Relaxed structures: amorphous Ta14Ti11Nb7Te68 oxide

A learned potential made each cell by melting and quenching, and DFT then relaxed it at 0 K.

A cell of the glass, with its volume free (Nb2O67Ta4Te22Ti4), relaxed in r2SCAN+rVV10:
99
Lattice="11.3313 0 0 0 11.3313 0 0 0 11.3313" pbc="T T T"
Ti 9.07 0.728 0.012
O 4.254 10.81 0.031
O 10.642 10.981 0.02
O 9.179 5.973 0.051
O 1.389 2.668 0.162
O 7.606 10.917 0.196
Te 6.078 1.656 0.471
O 5.496 3.473 0.628
O 2.488 8.759 0.596
Ta 1.405 7.067 0.797
O 8.434 8.443 0.845
O 1.723 0.192 0.941
O 11.091 8.529 0.918
O 5.246 5.881 1.186
O 10.101 3.933 1.43
Ti 9.597 7.073 1.377
Te 3.079 10.322 1.396
O 3.233 3.949 1.68
O 11.316 6.335 1.784
O 9.316 1.067 1.879
O 2.588 6.791 2.367
Te 10.854 2.51 2.467
Ta 5.077 4.46 2.472
O 7.043 3.95 2.601
O 8.55 6.448 2.78
O 6.561 10.289 2.78
O 4.845 2.449 3.095
Te 9.602 10.227 3.351
Te 7.743 1.625 3.624
O 2.033 9.003 3.644
O 0.451 3.746 3.699
O 9.416 2.677 3.771
Te 7.922 5.132 3.935
O 6.09 5.747 3.906
O 3.837 4.619 4.021
Te 5.355 10.146 4.146
O 11.246 10.913 4.063
Te 3.285 2.752 4.152
Te 2.556 7.246 4.197
O 4.421 7.568 4.242
O 2.67 0.305 4.443
O 9.387 8.721 4.386
O 8.673 0.155 4.512
O 5.888 0.432 5.004
Nb 1.538 10.37 5.043
O 7.285 2.592 5.197
O 6.333 9.014 5.329
Te 11.122 4.052 5.611
O 7.622 6.457 5.624
Nb 5.862 7.092 5.578
O 4.212 2.56 5.777
O 0.315 8.658 5.892
O 2.89 8.973 6.046
O 0.736 2.48 6.139
O 1.069 5.343 6.056
Te 10.067 7.737 6.216
Ta 5.835 1.71 6.534
O 4.935 5.986 6.733
O 1.419 10.834 6.902
O 7.472 0.81 7.216
O 9.073 9.009 7.191
O 6.266 3.339 7.51
Te 7.947 4.221 7.483
O 6.169 7.88 7.611
Te 9.28 1.064 7.729
O 10.617 4.394 7.654
O 4.811 0.777 7.759
Te 1.915 1.946 7.784
Te 2.074 9.064 7.797
O 10.78 7.072 7.994
Te 7.178 9.481 8.063
Te 0.627 5.542 8.37
O 3.315 7.392 8.448
O 8.77 2.757 8.498
O 1.974 3.653 8.542
Ti 4.864 6.669 8.529
O 3.476 10.008 8.562
O 0.298 1.456 8.731
O 7.643 5.313 8.91
O 9.041 0.149 9.297
Ti 4.342 0.004 9.452
O 5.908 10.115 9.508
O 2.598 1.053 9.672
O 4.823 5.083 9.658
O 7.983 8.793 9.666
O 1.026 10.291 9.846
O 5.369 1.55 10.106
O 11.254 4.843 10.166
O 5.902 7.23 10.218
O 0.847 7.585 10.265
Te 10.938 9.107 10.38
Ta 0.793 0.898 10.617
Te 9.674 4.108 10.846
O 10.44 2.033 10.9
Te 6.247 5.462 10.866
O 7.793 2.201 11.243
Te 2.88 3.781 11.156
O 2.177 5.562 11.215
Te 6.876 9.157 11.26

A cell of the glass, with its volume free (Nb3O70Ta5Te22Ti3), relaxed in r2SCAN+rVV10:
103
Lattice="11.6668 0 0 0 11.6668 0 0 0 11.6668" pbc="T T T"
Te 10.155 7.117 0.341
O 2.621 10.524 0.441
Te 5.567 2.086 0.481
Te 9.991 11.023 0.624
Te 1.162 3.151 0.693
O 3.352 7.748 0.763
O 7.003 6.408 0.884
O 2.368 4.633 1.195
O 8.252 10.834 1.445
O 10.427 0.944 1.532
O 5.485 0.491 1.597
O 11.256 3.602 1.562
O 10.429 8.437 1.718
Ti 9.402 2.813 1.778
O 4.943 3.297 1.851
O 7.793 1.794 2.094
O 8.646 4.506 2.084
O 2.131 2.491 2.347
Te 2.91 11.173 2.251
O 4.259 5.943 2.41
Te 7.025 5.391 2.494
O 1.345 8.127 2.455
Ta 7.099 0.104 2.655
Ta 3.145 7.469 2.737
O 3.791 9.479 2.687
Te 3.366 4.061 2.775
O 1.177 10.865 2.793
O 7.953 6.808 3.362
Te 11.443 8.594 3.411
O 6.231 10.155 3.351
O 10.049 2.409 3.601
Te 11.507 1.176 3.692
O 2.084 6.044 3.702
O 11.038 6.879 4.018
O 8.099 0.284 4.314
O 10.552 11.368 4.34
O 7.549 3.358 4.404
O 8.947 9.196 4.411
O 5.763 1.132 4.489
O 3.832 7.928 4.483
Nb 4.954 9.471 4.543
O 3.636 11.118 4.534
O 1.195 4.043 4.984
O 3.041 2.082 5.093
O 6.309 8.091 5.111
Te 9.262 4.114 5.213
Te 8.097 7.652 5.182
Te 1.132 5.938 5.329
Ti 7.458 1.857 5.426
O 0.178 1.676 5.572
Ta 9.165 10.787 5.645
O 5.394 4.94 5.701
O 0.917 8.681 5.651
Te 4.431 0.672 5.78
O 9.182 2.476 6.127
O 5.273 10.382 6.194
Te 1.662 2.58 6.306
O 2.851 6.08 6.269
O 7.97 4.858 6.523
O 10.43 4.894 6.735
O 8.192 9.276 6.73
O 8.105 0.322 6.773
O 6.363 2.447 6.757
O 10.524 10.603 6.895
O 2.058 0.609 7.041
Nb 5.914 4.268 7.199
Te 0.123 8.761 7.321
O 4.051 8.441 7.899
O 4.307 3.112 8.006
Ta 3.284 6.675 8.02
O 8.545 7.032 8.029
O 1.229 7.254 8.031
Nb 9.238 5.232 8.186
O 4.802 5.648 8.332
O 1.294 9.887 8.258
O 2.141 4.905 8.6
Te 8.464 8.871 8.644
Te 8.767 0.622 8.746
Te 5.101 9.79 8.747
Te 1.736 0.126 8.826
O 7.201 4.755 8.791
O 9.494 3.502 9.001
O 6.63 8.454 8.965
O 10.83 5.97 9.058
O 7.678 10.801 9.075
O 3.451 11.166 9.143
O 2.043 2.204 9.289
O 7.469 1.773 9.486
Te 3.326 3.536 9.539
Ta 0.859 6.051 9.805
O 2.75 6.913 9.96
Ti 8.178 3.373 10.243
O 8.635 5.502 10.545
O 4.606 9.114 10.5
O 9.638 0.098 10.628
Te 6.774 5.918 10.592
O 0.765 4.584 10.918
O 9.188 8.327 11.021
O 6.446 4.121 11.126
O 0.226 7.386 11.125
Te 2.762 8.854 11.069
O 3.998 1.936 11.198
O 9.078 2.779 11.626

A cell of the glass, with its volume free (Nb2O67Ta4Te22Ti4), relaxed in r2SCAN+rVV10:
99
Lattice="11.3998 0 0 0 11.3998 0 0 0 11.3998" pbc="T T T"
O 6.695 5.708 0.028
O 1.152 2.695 0.24
O 2.218 0.5 0.401
O 6.762 1.24 0.373
Te 2.173 9.848 0.488
O 4.743 11.018 0.561
O 10.644 4.864 0.774
Te 0.623 6.391 0.768
Te 8.731 5.092 0.862
Te 5.212 6.287 1.088
Te 9.788 10.925 1.138
O 8.296 3.277 1.284
O 11.154 0.726 1.592
O 4.503 8.8 1.86
Nb 1.445 1.608 1.975
O 5.153 4.524 1.968
O 3.166 2.717 2.22
Te 5.704 10.196 2.176
O 8.556 0.348 2.325
O 3.36 6.315 2.296
O 10.479 6.998 2.33
O 6.44 6.908 2.401
O 1.348 8.42 2.575
O 10.497 9.963 2.782
O 0.446 2.755 3.123
O 4.676 0.01 3.221
O 2.102 0.3 3.166
Te 3.836 4.049 3.353
Te 2.832 7.713 3.49
Te 10.641 8.292 3.644
O 8.676 8.236 3.767
Te 11.281 4.436 3.873
O 6.175 9.3 4.008
Te 9.199 0.897 4.184
O 7.492 1.76 4.182
Ta 7.016 7.419 4.189
O 5.263 3.119 4.283
Te 7.158 3.639 4.286
O 1.69 6.437 4.317
O 9.63 3.745 4.533
Nb 3.407 0.195 4.684
O 8.017 5.893 4.744
O 5.303 6.292 4.746
O 8.259 10.767 4.8
O 2.933 1.965 5.039
O 1.086 4.117 5.288
O 2.429 10.072 5.285
O 10.753 5.964 5.601
O 5.135 11.042 5.749
Ta 6.885 10.067 5.875
O 6.728 8.125 6.01
O 3.954 8.207 6.036
O 9.304 1.416 6.112
Ti 9.175 5.227 6.122
O 7.37 3.769 6.162
Ti 1.373 5.861 6.177
O 3.241 5.536 6.369
Te 4.808 6.565 6.574
O 1.343 7.723 6.604
O 0.601 1.687 6.94
O 3.195 0.593 7.052
Te 2.372 2.349 7.095
Te 2.554 9.078 7.053
O 8.39 9.544 7.202
O 6.898 0.081 7.31
O 9.896 3.901 7.271
O 8.476 6.334 7.408
O 5.299 2.312 7.536
Ti 5.094 0.449 7.647
Ta 10.151 2.052 7.64
O 1.114 4.922 7.828
O 4.743 9.861 8.025
Ti 6.731 3.196 8.18
O 10.028 0.162 8.391
O 6.488 5.01 8.501
O 3.443 7.694 8.572
O 11.005 6.971 8.659
O 8.37 2.307 8.768
Te 8.504 10.529 8.785
O 6.329 7.764 8.885
Te 7.612 6.428 9.113
O 2.427 2.074 9.155
Te 11.235 5.106 9.183
O 11.153 2.708 9.289
O 5.217 0.412 9.526
Te 4.503 8.872 9.607
O 9.502 9.137 9.707
Te 11.392 8.528 9.781
O 6.311 2.843 9.976
O 2.875 9.962 10.055
Te 0.957 1.478 10.226
O 8.695 4.326 10.486
O 1.191 5.498 10.473
Ta 8.071 2.408 10.862
O 9.336 1.054 11.057
Te 4.97 1.335 11.136
O 10.646 7.395 11.196
O 1.71 7.917 11.172
O 0.32 10.043 11.343

A cell of the glass, with its volume free (Nb3O70Ta5Te22Ti3), relaxed in r2SCAN+rVV10:
103
Lattice="11.6524 0 0 0 11.6524 0 0 0 11.6524" pbc="T T T"
Ti 9.116 11.029 0.087
O 5.339 2.559 0.156
Ta 9.001 5.012 0.407
O 0.565 7.778 0.626
O 9.307 1.095 0.689
O 0.964 10.443 0.942
O 10.271 3.691 0.965
O 0.959 5.183 0.966
O 5.034 11.42 0.96
O 10.042 9.596 1.055
Nb 4.255 3.981 1.163
Te 5.765 9.73 1.21
O 7.652 10.545 1.169
Te 10.817 1.977 1.519
O 10.059 6.386 1.528
O 7.812 5.098 1.923
O 3.665 5.606 1.859
O 4.158 8.751 2.028
O 3.166 2.625 2.094
Ta 0.354 6.576 2.165
Te 9.166 8.123 2.327
O 5.573 3.887 2.625
O 5.854 6.782 2.743
O 2.334 0.144 2.754
Te 0.894 10.445 2.807
O 1.964 7.312 2.913
O 11.127 11.646 2.917
O 9.868 2.172 3.119
Ta 3.88 7.193 3.092
O 10.926 8.122 3.063
O 6.176 10.093 3.079
O 0.73 2.504 3.311
Te 6.663 5.217 3.409
Te 7.816 11.157 3.375
Te 2.437 1.848 3.669
O 0.135 5.393 3.699
O 8.809 9.588 3.777
O 8.596 6.826 3.877
O 4.161 5.693 4.546
Ti 10.887 1.411 4.565
O 4.114 8.3 4.703
Te 4.009 10.226 4.923
O 6.98 11.551 5.042
O 0.929 0.681 5.102
O 9.537 0.385 5.244
Te 0.916 4.797 5.334
O 2.221 9.961 5.489
O 1.851 6.43 5.618
O 10.821 2.827 5.705
Te 8.788 7.348 5.7
O 7.041 7.883 5.949
O 3.473 0.37 6.176
O 8.177 2.598 6.25
O 11.099 5.321 6.346
O 8.476 5.591 6.35
Te 3.818 6.13 6.386
Ta 8.033 0.741 6.505
O 5.005 10.148 6.542
Ti 1.613 11.545 6.649
Nb 9.542 3.954 6.687
Te 0.461 8.451 6.677
O 5.254 4.736 6.925
O 0.283 10.324 7.139
O 2.797 4.725 7.234
O 7.768 10.248 7.257
O 6.318 0.853 7.414
O 4.069 2.212 7.652
O 2.025 8.137 7.731
O 1.073 1.345 7.753
O 10.792 7.873 7.832
Te 6.311 8.939 7.802
Nb 4.611 0.284 7.851
O 9.184 0.49 8.022
O 2.815 10.814 8.257
O 9.754 3.686 8.376
Te 4.398 3.888 8.412
Te 9.162 10.266 8.713
O 5.521 10.347 8.89
O 7.901 8.522 8.978
O 6.264 3.307 9.077
O 5.221 6.504 9.098
Te 2.889 9.198 9.241
Te 0.327 1.686 9.44
Te 9.275 6.78 9.587
O 0.935 3.439 9.673
O 4.483 0.866 9.809
O 1.136 9.291 9.898
O 8.114 10.894 10.174
O 1.629 0.771 10.434
O 10.149 8.23 10.42
Te 6.754 2.316 10.587
O 10.298 5.479 10.621
O 10.657 10.909 10.639
Te 1.565 5.134 10.787
O 3.011 6.615 10.807
Te 4.943 6.768 10.883
O 3.365 10.237 10.933
O 8.047 6.51 11.059
O 7.924 3.655 11.203
Te 3.446 0.428 11.34
Ta 11.555 9.263 11.333
O 2.875 3.92 11.355
O 5.368 5.066 11.529

A cell of the glass, with its volume free (NbO67Ta5Te22Ti4), relaxed in r2SCAN+rVV10:
99
Lattice="11.4577 0 0 0 11.4577 0 0 0 11.4577" pbc="T T T"
Te 7.541 6.437 0.055
O 0.093 5.542 0.322
O 10.775 10.361 0.254
O 5.088 10.489 0.287
O 6.479 4.851 0.39
O 2.076 3.43 0.616
Te 10.557 3.777 0.619
O 1.448 7.992 0.769
Te 7.515 1.963 0.903
Nb 8.621 10.199 1.197
O 8.886 0.702 1.267
O 4.509 3.28 1.273
Te 3.185 1.839 1.526
Ti 1.062 10.551 1.463
O 9.47 4.923 1.702
O 2.977 10.115 1.71
O 1.077 0.788 1.768
Te 1.426 6.353 1.893
O 6.933 6.696 2.003
O 9.371 8.814 2.108
O 6.933 10.48 2.161
O 4.281 5.889 2.297
Te 6.002 5.063 2.415
Ta 5.054 10.43 2.386
O 4.559 0.804 2.547
O 7.81 2.655 2.749
O 11.24 6.877 2.685
O 4.745 8.562 2.817
O 0.518 4.477 2.919
O 0.358 9.714 2.893
O 2.609 2.591 3.213
O 2.268 7.33 3.37
Ta 10.044 5.432 3.559
Te 0.676 2.714 3.721
Ti 10.526 8.716 3.674
Ta 4.077 7.148 3.914
O 10.133 3.472 4.014
O 8.161 4.953 4.145
O 9.274 7.134 4.174
O 5.786 6.12 4.313
O 9.649 10.138 4.432
O 5.243 10.631 4.398
Ta 8.347 2.845 4.553
O 7.054 8.495 4.774
O 9.164 1.246 4.905
Ti 7.533 6.669 4.971
O 11.027 5.499 5.245
O 3.197 5.71 5.201
O 0.118 8.28 5.234
O 6.576 2.386 5.362
O 1.143 3.326 5.426
O 4.352 8.247 5.5
Te 5.916 9.54 5.788
O 7.571 10.96 6.016
Te 9.456 11.016 6.071
Te 2.53 11.25 6.15
Te 0.381 6.775 6.318
O 1.03 0.888 6.387
O 8.763 3.762 6.36
Te 4.164 4.886 6.582
O 7.353 6.432 6.676
O 3.786 1.023 6.785
Te 6.257 1.308 6.872
O 9.448 9.148 6.857
Ta 1.049 2.79 7.316
O 2.97 3.58 7.257
O 10.453 6.908 7.584
O 8.016 1.529 7.742
O 10.639 2.215 7.721
O 2.416 10.24 7.725
O 5.479 2.704 7.875
O 0.44 4.537 7.924
O 3.71 6.137 7.906
Te 3.052 8.173 7.949
Te 9.016 3.143 8.07
O 7.389 8.559 8.385
O 4.709 8.746 8.499
Te 6.459 6.94 8.623
Te 9.516 8.548 8.628
O 1.938 1.904 8.727
Ti 3.838 1.978 8.701
O 0.063 9.102 9.029
O 9.471 10.534 9.195
O 4.592 0.5 9.452
O 7.837 5.88 9.474
Te 0.384 5.534 9.67
O 2.416 7.88 9.716
O 2.094 4.879 9.909
Te 11.279 10.773 9.883
O 4.096 3.165 10.068
O 10.66 4.037 10.125
Te 6.062 10.796 10.14
O 7.111 0.804 10.608
O 6.083 7.336 10.666
O 1.801 10.289 10.958
O 7.824 9.535 11.203
Te 3.5 4.429 11.312
O 8.78 3.034 11.411
Te 2.989 8.881 11.426

A cell of the glass, with its volume free (Nb2O67Ta4Te22Ti4), relaxed in r2SCAN+rVV10:
99
Lattice="11.4818 0 0 0 11.4818 0 0 0 11.4818" pbc="T T T"
O 7.638 2.749 0.006
O 2.444 8.583 0.007
O 11.289 7.984 0.141
O 10.218 1.333 0.59
O 2.343 1.878 0.645
Te 6.151 11.087 0.749
O 7.998 0.062 0.884
Nb 6.077 6.378 0.853
Te 10.332 11.05 1.242
O 7.496 5.252 1.281
O 4.162 6.74 1.288
O 8.876 8.142 1.307
O 1.625 6.314 1.516
Te 6.798 3.124 1.627
O 0.716 11.328 1.63
Te 3.28 5.309 2.118
O 6.212 1.208 2.216
O 6.496 7.641 2.208
Te 2.041 1.047 2.521
O 8.285 2.597 2.666
O 0.883 2.654 2.788
O 10.439 6.705 2.845
Te 8.372 7.218 2.935
O 9.717 0.103 2.959
O 5.202 5.025 2.964
Ti 7.975 0.776 3.159
Te 2.816 8.298 3.2
O 6.978 10.636 3.552
O 3.434 2.287 3.736
O 3.144 6.44 3.688
O 1.12 8.201 3.94
O 8.782 8.722 3.952
Te 0.204 6.151 4.091
O 0.969 0.636 4.231
Te 11.395 2.264 4.45
O 7.821 4.751 4.483
O 10.567 4.5 4.586
O 3.733 8.925 4.707
O 5.882 3.149 4.789
Te 5.683 5.077 4.853
O 8.148 1.038 4.986
Te 4.71 1.644 4.972
Te 7.53 9.802 5.167
O 6.471 8.218 5.329
O 10.89 7.008 5.611
O 1.169 2.921 5.669
O 3.95 4.635 5.688
Te 8.992 4.838 5.942
Te 1.731 10.376 6.05
O 5.819 10.475 6.054
Ta 4.843 8.86 6.439
O 3.673 1.855 6.534
O 9.242 3.04 6.5
Ti 8.273 1.48 6.734
O 1.916 6.678 6.693
O 4.594 6.983 6.651
O 0.483 9.258 6.846
O 6.467 1.589 6.997
O 1.33 0.409 7.078
O 7.152 4.606 7.057
Ti 3.448 5.61 7.132
O 3.19 9.763 7.164
O 9.607 0.291 7.286
Ta 1.914 2.328 7.425
Te 0.243 7.128 7.398
O 11.424 5.186 7.591
O 2.593 4.057 7.915
O 0.217 2.707 8.212
O 8.057 9.839 8.218
O 7.378 6.987 8.295
O 5.474 8.909 8.306
Te 9.883 10.368 8.543
O 4.606 5.424 8.74
Te 7.255 5.197 8.847
Te 5.805 1.172 8.861
O 9.175 5.107 8.936
O 7.681 1.235 9.133
O 5.52 2.99 9.151
Ta 10.974 4.221 9.222
O 1.677 7.839 9.231
O 2.494 1.689 9.268
Nb 7.008 8.65 9.353
Te 2.55 9.484 9.778
O 9.789 2.824 9.904
O 1.09 10.56 9.906
Te 3.954 4.171 10.031
O 9.07 8.417 10.048
O 9.69 11.345 10.094
O 0.003 5.876 10.208
Te 1.141 1.665 10.636
O 0.817 3.539 10.592
O 2.761 5.666 10.633
Ti 8.849 1.581 10.697
O 6.59 9.929 10.663
O 6.619 7.234 10.788
O 5.544 0.901 11.023
Ta 1.453 6.9 11.133
Te 9.647 7.159 11.303
O 5.163 4.702 11.441
